Relaxed surfaces of HfSi2 (Cmcm)

Miller indices refer to the conventional cell with roughly a = 3.6 Å, b = 14.5 Å, c = 3.6 Å. A slab's termination, or an adsorbate's site, needn't be the most stable one. Unless it was free, the lattice is the bulk crystal's, which may come from another functional.

A (130) slab (10 Hf and 20 Si atoms), relaxed in r2SCAN:
30
Lattice="3.6424 0 0 0 9.1246 0 0 0 28.1524" pbc="T T F"
Si 0.911 0.575 7.506
Si 0.911 6.016 7.527
Hf 0.911 3.197 7.894
Si 2.732 4.998 8.59
Hf 2.732 7.84 8.718
Si 2.732 1.46 8.941
Si 0.911 2.601 10.482
Hf 0.911 5.373 10.606
Si 0.911 8.358 10.602
Si 2.732 7.113 11.539
Hf 2.732 0.899 11.722
Si 2.732 3.685 11.904
Si 0.911 4.776 13.35
Hf 0.911 7.55 13.501
Si 0.911 1.387 13.624
Si 2.732 0.134 14.528
Hf 2.732 3.096 14.652
Si 2.732 5.869 14.803
Si 0.911 6.96 16.248
Hf 0.911 0.622 16.431
Si 0.911 3.532 16.614
Hf 2.732 5.273 17.547
Si 2.732 2.287 17.55
Si 2.732 8.044 17.67
Si 0.911 0.061 19.211
Hf 0.911 2.805 19.434
Si 0.911 5.648 19.562
Hf 2.732 7.449 20.259
Si 2.732 0.946 20.646
Si 2.732 4.63 20.626

A (151) slab (12 Hf and 24 Si atoms), relaxed in r2SCAN:
36
Lattice="5.1604 0 0 -1.3132 9.7365 0 0 0 26.5354" pbc="T T F"
Si 3.217 5.65 7.607
Hf 0.633 5.339 8.197
Si -0.68 7.706 8.487
Si 1.929 7.719 8.505
Hf 1.877 0.396 8.995
Si 4.415 1.112 9.081
Si 0.739 2.893 9.095
Hf 3.248 3.673 9.885
Si -0.644 6.084 10.443
Si 1.933 6.079 10.439
Hf 3.227 8.556 10.832
Si 3.24 1.303 11.238
Si 0.645 9.024 11.332
Hf 0.657 1.925 11.784
Si 1.962 4.335 12.305
Si 4.527 4.346 12.315
Hf 0.662 6.782 12.823
Si 3.251 7.337 13.232
Si -0.643 9.387 13.304
Hf 3.259 0.206 13.712
Si 4.554 2.642 14.22
Si 1.96 2.653 14.231
Hf 3.264 5.062 14.751
Si 1.963 7.7 15.204
Si 0.681 5.684 15.297
Hf -0.619 8.168 15.703
Si 1.988 0.909 16.097
Si 4.565 0.904 16.092
Hf 0.673 3.315 16.651
Si 3.182 4.095 17.44
Si -0.494 5.876 17.454
Hf 2.044 6.592 17.541
Si 0.679 9.006 18.031
Si 3.288 9.018 18.048
Hf 3.288 1.649 18.338
Si 0.704 1.338 18.928

A (111) slab (20 Hf and 40 Si atoms), relaxed in r2SCAN:
60
Lattice="7.5188 0 0 1.7772 10.1666 0 0 0 27.7049" pbc="T T F"
Si 4.998 8.588 7.713
Si 2.381 0.604 7.916
Si 7.482 0.612 8.009
Si 1.097 5.694 8.086
Hf 1.383 3.035 8.536
Hf 2.434 8.171 8.502
Si 6.258 2.286 9.039
Si 7.235 7.32 8.976
Hf 6.889 9.938 9.184
Hf 6.103 4.912 9.273
Si 3.56 3.974 9.881
Si 3.977 6.491 10.046
Si 3.086 1.491 10.112
Si 4.439 9.019 10.091
Si 7.719 3.206 10.823
Si 8.641 8.283 10.779
Hf 0.578 0.538 10.876
Hf 1.469 5.636 10.931
Hf 5.149 2.361 11.673
Hf 6.062 7.445 11.654
Si 7.239 9.875 11.8
Si 6.318 4.787 11.856
Si 3.088 4.027 12.54
Si 3.537 6.552 12.55
Si 2.631 1.476 12.567
Si 3.971 9.107 12.637
Si 6.947 0.734 13.358
Si 7.844 5.816 13.371
Hf 0.598 3.145 13.501
Hf 1.501 8.238 13.463
Hf 5.13 4.949 14.242
Hf 6.032 10.041 14.204
Si 5.425 2.285 14.347
Si 6.305 7.37 14.334
Si 2.222 1.544 15.137
Si 2.659 4.08 15.068
Si 3.093 6.634 15.155
Si 3.542 9.159 15.165
Si 7.831 8.4 15.849
Si 6.91 3.312 15.905
Hf 7.222 0.659 16.032
Hf 8.087 5.741 16.051
Hf 4.275 2.482 16.829
Hf 5.161 7.55 16.774
Si 5.508 4.904 16.926
Si 6.43 9.98 16.882
Si 1.767 1.528 17.593
Si 2.191 4.168 17.614
Si 2.653 6.695 17.659
Si 3.07 9.213 17.824
Hf 8.046 8.274 18.432
Hf 7.26 3.248 18.521
Si 6.114 0.734 18.666
Si 6.914 5.866 18.729
Hf 4.196 5.015 19.203
Hf 5.247 10.151 19.169
Si 5.533 7.492 19.619
Si 4.889 2.408 19.696
Si 2.472 2.415 19.788
Si 1.632 4.599 19.992

A (261) slab (16 Hf and 32 Si atoms), relaxed in r2SCAN:
48
Lattice="8.1505 0 0 -2.4592 8.7869 0 0 0 25.1733" pbc="T T F"
Si -0.635 8.713 7.517
Si 0.862 3.532 7.657
Si 2.567 5.127 7.744
Hf 0.092 6.179 7.837
Hf 3.135 2.25 8.107
Si 1.669 8.359 8.232
Si 5.673 2.388 8.817
Si 4.071 7.912 8.817
Si -0.846 4.088 9.133
Hf 4.886 5.26 9.122
Hf 0.036 1.371 9.352
Si -1.626 7.505 9.48
Si 0.829 7.039 10.253
Hf 1.644 4.376 10.361
Si 2.442 1.464 10.47
Si 4.093 3.188 10.55
Hf 4.928 0.471 10.752
Si 3.294 6.6 10.887
Si 5.713 6.125 11.583
Hf 6.507 3.438 11.691
Si 7.358 0.622 11.8
Si 0.823 2.374 11.966
Hf -0.802 8.316 12.12
Si 0.02 5.649 12.259
Si 2.463 5.223 12.915
Hf 3.284 2.555 13.053
Si 1.66 8.498 13.207
Si 5.735 1.463 13.374
Hf 4.126 7.434 13.482
Si 4.92 4.747 13.59
Si -0.811 4.272 14.287
Hf 0.013 1.614 14.421
Si -1.61 7.684 14.624
Si 2.5 0.62 14.704
Hf 0.838 6.496 14.812
Si 1.654 3.832 14.921
Si 4.109 3.367 15.694
Hf 4.906 0.713 15.821
Si 3.329 6.784 16.04
Hf 5.747 5.611 16.051
Si 6.562 2.96 16.357
Si 4.96 8.484 16.356
Si 0.814 2.513 16.941
Hf -0.653 8.622 17.066
Hf 2.391 4.693 17.336
Si -0.085 5.745 17.429
Si 1.621 7.34 17.517
Si 3.118 2.159 17.656

A (281) slab (18 Hf and 36 Si atoms), relaxed in r2SCAN:
54
Lattice="8.1505 0 0 0.7963 9.7924 0 0 0 25.7156" pbc="T T F"
Si 1.912 0.655 7.604
Hf 7.459 0.817 7.728
Si 6.677 3.339 7.672
Si 5.592 6.877 8.238
Si 0.811 2.91 8.44
Si 7.396 8.268 8.478
Hf 7.99 5.582 8.562
Hf 4.914 9.561 8.847
Si 3.262 2.396 8.983
Si 2.399 5.714 9.298
Si 5.722 1.902 9.484
Hf 4.916 4.569 9.67
Si 4.027 7.334 9.932
Hf 1.647 8.589 9.863
Si 8.167 1.379 10.246
Si 2.482 0.843 10.811
Si 7.317 4.522 10.817
Hf 1.644 3.52 10.986
Si 0.815 6.261 11.101
Hf 6.513 7.399 11.081
Si 4.913 0.252 11.384
Si 4.078 3.48 12.008
Si 8.161 9.497 11.959
Hf 6.522 2.37 12.219
Hf 3.232 6.299 12.288
Si 5.685 5.2 12.412
Si 2.431 8.976 12.553
Si 4.9 8.41 13.163
Si 0.85 2.394 13.303
Hf 3.302 1.294 13.428
Hf 8.163 5.223 13.496
Si 2.457 4.114 13.708
Si 7.32 7.889 13.757
Si 1.621 7.342 14.332
Hf 0.022 0.194 14.634
Si 5.72 1.333 14.614
Hf 4.891 4.074 14.729
Si 7.368 3.071 14.899
Si 4.052 6.751 14.904
Si 6.518 6.214 15.47
Si 2.507 0.26 15.784
Hf 5.683 8.797 15.853
Hf 1.618 3.025 16.046
Si 0.813 5.691 16.232
Si 4.136 1.88 16.418
Si 3.273 5.197 16.733
Hf 2.417 7.825 16.868
Hf 6.695 2.012 17.154
Si 8.085 9.118 17.238
Si 5.723 4.684 17.276
Si 0.943 0.717 17.477
Si 8.008 4.255 18.043
Hf 7.226 6.777 17.988
Si 4.623 6.938 18.112

A (1 11 1) slab (18 Hf and 36 Si atoms), relaxed in r2SCAN:
54
Lattice="5.1604 0 0 1.2393 15.9554 0 0 0 28.3635" pbc="T T F"
Si 3.217 2.707 7.913
Hf 0.637 2.258 8.341
Si 1.889 15.703 8.841
Hf 3.231 0.109 9.456
Si 1.949 4.34 9.506
Si 4.472 4.337 9.491
Si 4.492 13.551 10.17
Hf 1.912 13.75 10.63
Si 4.53 2.149 10.751
Si 1.926 2.152 10.753
Hf 0.576 6.418 10.814
Si 3.129 7.032 11.149
Si 1.927 11.219 11.264
Si 4.581 8.71 11.807
Hf 4.502 11.452 11.751
Si 3.214 15.806 11.933
Si 5.753 15.808 11.937
Hf 3.227 4.281 11.992
Si 0.646 4.535 12.592
Hf 1.931 9.091 12.783
Si 3.214 13.528 13.111
Si 5.782 13.517 13.111
Hf 0.667 1.937 13.215
Si 1.93 6.427 13.232
Si 3.25 2.283 13.784
Hf 4.503 6.807 13.922
Si 3.209 11.207 14.181
Si 5.798 11.199 14.183
Hf 4.505 15.599 14.441
Si 4.518 4.168 14.579
Si 0.678 0.023 15.132
Hf 1.941 4.514 15.148
Si 3.225 8.889 15.253
Si 5.794 8.878 15.253
Hf 1.917 13.315 15.58
Si 1.961 1.916 15.771
Hf 4.541 2.17 16.372
Si 0.633 6.6 16.431
Si 3.255 6.598 16.427
Hf 4.506 10.954 16.613
Si 4.427 13.696 16.556
Si 1.92 11.187 17.099
Si 5.879 15.374 17.214
Hf 2.032 0.033 17.55
Si 0.682 4.299 17.61
Si 3.239 4.302 17.612
Hf 1.935 8.656 17.733
Si 4.516 8.855 18.194
Si 0.659 2.111 18.858
Si 3.296 2.113 18.872
Hf 4.537 6.341 18.907
Si 1.958 6.703 19.522
Hf 1.971 4.193 20.022
Si 4.551 3.744 20.451

A (1 11 1) slab (28 Hf and 56 Si atoms), relaxed in r2SCAN:
84
Lattice="5.1604 0 0 1.2393 15.9554 0 0 0 34.2605" pbc="T T F"
Si 3.202 2.767 7.932
Hf 0.623 2.306 8.359
Si 1.887 15.734 8.789
Hf 3.228 0.145 9.436
Si 4.465 4.384 9.519
Si 1.944 4.381 9.552
Si 4.485 13.557 10.096
Hf 1.905 13.761 10.567
Si 1.919 2.186 10.754
Si 4.522 2.18 10.765
Hf 0.577 6.423 10.887
Si 3.131 7.023 11.225
Si 1.924 11.194 11.193
Hf 4.5 11.457 11.711
Si 4.585 8.705 11.858
Si 3.193 15.831 11.881
Si 5.759 15.832 11.873
Hf 3.233 4.286 12.046
Si 0.65 4.544 12.661
Hf 1.937 9.099 12.794
Si 3.211 13.532 13.009
Si 5.776 13.53 13.017
Hf 0.652 1.944 13.23
Si 1.935 6.427 13.318
Si 3.237 2.303 13.839
Hf 4.508 6.81 14.011
Si 3.215 11.208 14.137
Si 5.796 11.201 14.133
Hf 4.488 15.625 14.356
Si 4.519 4.167 14.641
Si 0.671 0 15.031
Hf 1.939 4.507 15.282
Si 3.221 8.906 15.277
Si 5.809 8.913 15.275
Hf 1.92 13.316 15.469
Si 1.955 1.867 15.815
Si 4.503 13.663 16.153
Hf 4.539 2.206 16.494
Si 0.641 6.614 16.51
Si 3.242 6.625 16.495
Hf 4.504 11.017 16.61
Si 5.783 15.52 16.983
Si 1.929 11.367 17.278
Hf 3.209 15.871 17.65
Si 0.673 4.318 17.751
Si 3.231 4.307 17.766
Hf 1.934 8.726 17.767
Si 3.21 13.224 18.108
Si 4.518 9.064 18.446
Hf 5.793 13.571 18.791
Si 0.664 2.018 18.986
Si 3.253 2.026 18.984
Hf 4.534 6.425 18.979
Si 5.803 10.931 19.23
Si 1.955 6.765 19.62
Hf 3.225 11.263 19.904
Si 1.917 15.686 20.127
Si 4.498 15.679 20.124
Hf 1.966 4.121 20.249
Si 3.236 8.629 20.422
Si 4.539 4.505 20.942
Hf 5.821 8.988 21.031
Si 1.937 13.357 21.243
Si 4.502 13.355 21.251
Hf 4.537 1.832 21.467
Si 0.664 6.387 21.599
Hf 3.24 6.646 22.215
Si 1.889 2.227 22.402
Si 1.954 11.056 22.387
Si 4.52 11.057 22.379
Hf 3.213 15.431 22.549
Si 3.342 3.909 23.036
Si 5.789 15.693 23.067
Hf 0.736 4.509 23.374
Si 4.555 8.745 23.507
Si 1.951 8.752 23.496
Hf 5.808 13.126 23.694
Si 3.228 13.33 24.165
Si 2.009 6.548 24.742
Si 4.529 6.551 24.709
Hf 3.245 10.786 24.824
Si 5.826 11.153 25.472
Hf 0.69 8.626 25.902
Si 3.271 8.164 26.329

A (1 13 0) slab (20 Hf and 40 Si atoms), relaxed in r2SCAN:
60
Lattice="3.6424 0 0 0 24.8547 0 0 0 28.5348" pbc="T T F"
Si 2.732 22.532 7.469
Hf 0.911 20.734 7.866
Hf 0.911 24.001 8.827
Si 2.732 1.064 8.852
Si 0.911 18.345 9.084
Si 2.732 19.892 9.74
Hf 0.911 2.635 9.931
Si 2.732 4.535 9.947
Si 0.911 21.706 10.335
Si 2.732 23.421 10.862
Hf 0.911 6.116 11.012
Si 2.732 8.011 10.972
Hf 2.732 17.496 11.144
Si 0.911 15.361 11.207
Si 0.911 0.308 11.406
Si 2.732 2.05 11.953
Hf 0.911 9.611 11.999
Si 2.732 11.514 11.971
Si 0.911 19.06 12.3
Hf 2.732 21.043 12.313
Si 0.911 3.774 12.5
Si 2.732 15.095 12.672
Si 2.732 5.52 13.041
Hf 0.911 13.112 12.972
Hf 2.732 24.547 13.426
Si 0.911 7.279 13.537
Si 0.911 22.572 13.531
Si 2.732 18.583 13.809
Si 2.732 9.019 14.018
Hf 0.911 16.631 14.012
Hf 2.732 3.158 14.522
Si 0.911 10.77 14.517
Si 0.911 1.206 14.726
Si 2.732 12.51 14.998
Si 2.732 22.072 15.004
Hf 0.911 20.096 15.108
Si 0.911 14.268 15.494
Hf 2.732 6.677 15.563
Si 0.911 4.693 15.863
Si 2.732 16.015 16.035
Si 2.732 0.729 16.235
Hf 0.911 23.6 16.222
Hf 2.732 10.177 16.536
Si 0.911 8.275 16.564
Si 0.911 17.739 16.582
Si 2.732 19.48 17.129
Si 2.732 4.428 17.328
Hf 0.911 2.292 17.391
Hf 2.732 13.673 17.523
Si 0.911 11.778 17.563
Si 0.911 21.223 17.673
Si 2.732 22.937 18.2
Si 0.911 15.254 18.588
Hf 2.732 17.154 18.604
Si 0.911 24.751 18.795
Si 2.732 1.444 19.451
Si 0.911 18.725 19.683
Hf 2.732 20.643 19.708
Hf 2.732 23.909 20.669
Si 0.911 22.112 21.065

A (171) slab (14 Hf and 28 Si atoms), relaxed in r2SCAN:
42
Lattice="5.1604 0 0 1.2578 11.6079 0 0 0 27.5733" pbc="T T F"
Si 3.216 4.481 7.71
Hf 0.634 4.067 8.254
Si 1.929 6.335 9.006
Si 4.478 6.328 8.986
Si 0.663 1.736 9.276
Hf 3.239 2.165 9.774
Hf 5.732 8.64 9.875
Si 3.125 9.33 10.092
Si 4.581 11.104 10.397
Si 1.929 4.416 10.64
Si 4.52 4.413 10.642
Hf 0.675 0.048 11.293
Hf 3.225 6.773 11.434
Si 5.804 7.135 11.987
Si 1.966 2.358 12.216
Si 4.518 2.361 12.222
Si 1.929 9.121 12.246
Hf 4.505 9.658 12.843
Hf 0.666 4.689 13.085
Si 3.252 5.139 13.571
Si 4.541 0.346 13.785
Si 1.97 0.354 13.788
Si 4.516 7.168 14.002
Hf 1.942 7.619 14.489
Hf 3.264 2.65 14.73
Si 0.679 3.187 15.327
Si 3.25 9.946 15.351
Si 5.803 9.95 15.357
Si 1.964 5.172 15.587
Hf 4.543 5.535 16.14
Hf 0.675 0.651 16.28
Si 3.249 7.895 16.931
Si 5.839 7.891 16.934
Si 3.188 1.204 17.177
Si 4.643 2.978 17.481
Hf 2.036 3.668 17.698
Hf 4.529 10.143 17.799
Si 1.945 10.572 18.298
Si 0.678 5.973 18.567
Si 3.29 5.98 18.587
Hf 1.974 8.241 19.319
Si 4.552 7.826 19.863

A (061) slab (12 Hf and 24 Si atoms), relaxed in r2SCAN:
36
Lattice="3.6555 0 0 1.8277 13.1376 0 0 0 26.1272" pbc="T T F"
Si 3.655 5.414 7.693
Si 1.828 9.978 7.725
Si 1.828 12.281 7.835
Hf 1.828 1.028 8.028
Hf 3.655 8.044 8.304
Si 1.828 3.84 8.376
Si 3.655 2.296 9.586
Si 1.828 6.823 9.715
Hf 3.655 11.273 9.729
Si 1.828 9.266 10.037
Hf 3.655 4.958 10.348
Si 1.828 0.784 10.639
Si 1.828 12.372 11.586
Hf 3.655 8.217 11.76
Si 1.828 3.843 11.907
Si 1.828 6.285 12.104
Hf 3.655 1.933 12.391
Si 3.655 10.884 12.553
Si 1.828 9.36 13.574
Hf 3.655 5.174 13.736
Si 1.828 0.822 14.023
Si 1.828 3.264 14.22
Hf 1.828 12.027 14.367
Si 3.655 7.872 14.541
Si 1.828 6.322 15.489
Hf 3.655 2.149 15.779
Si 3.655 10.978 16.09
Si 1.828 0.283 16.412
Hf 1.828 8.971 16.398
Si 3.655 4.811 16.541
Si 1.828 3.267 17.752
Hf 1.828 12.2 17.823
Hf 1.828 6.078 18.099
Si 3.655 7.963 18.293
Si 3.655 1.692 18.435
Si 3.655 10.266 18.402
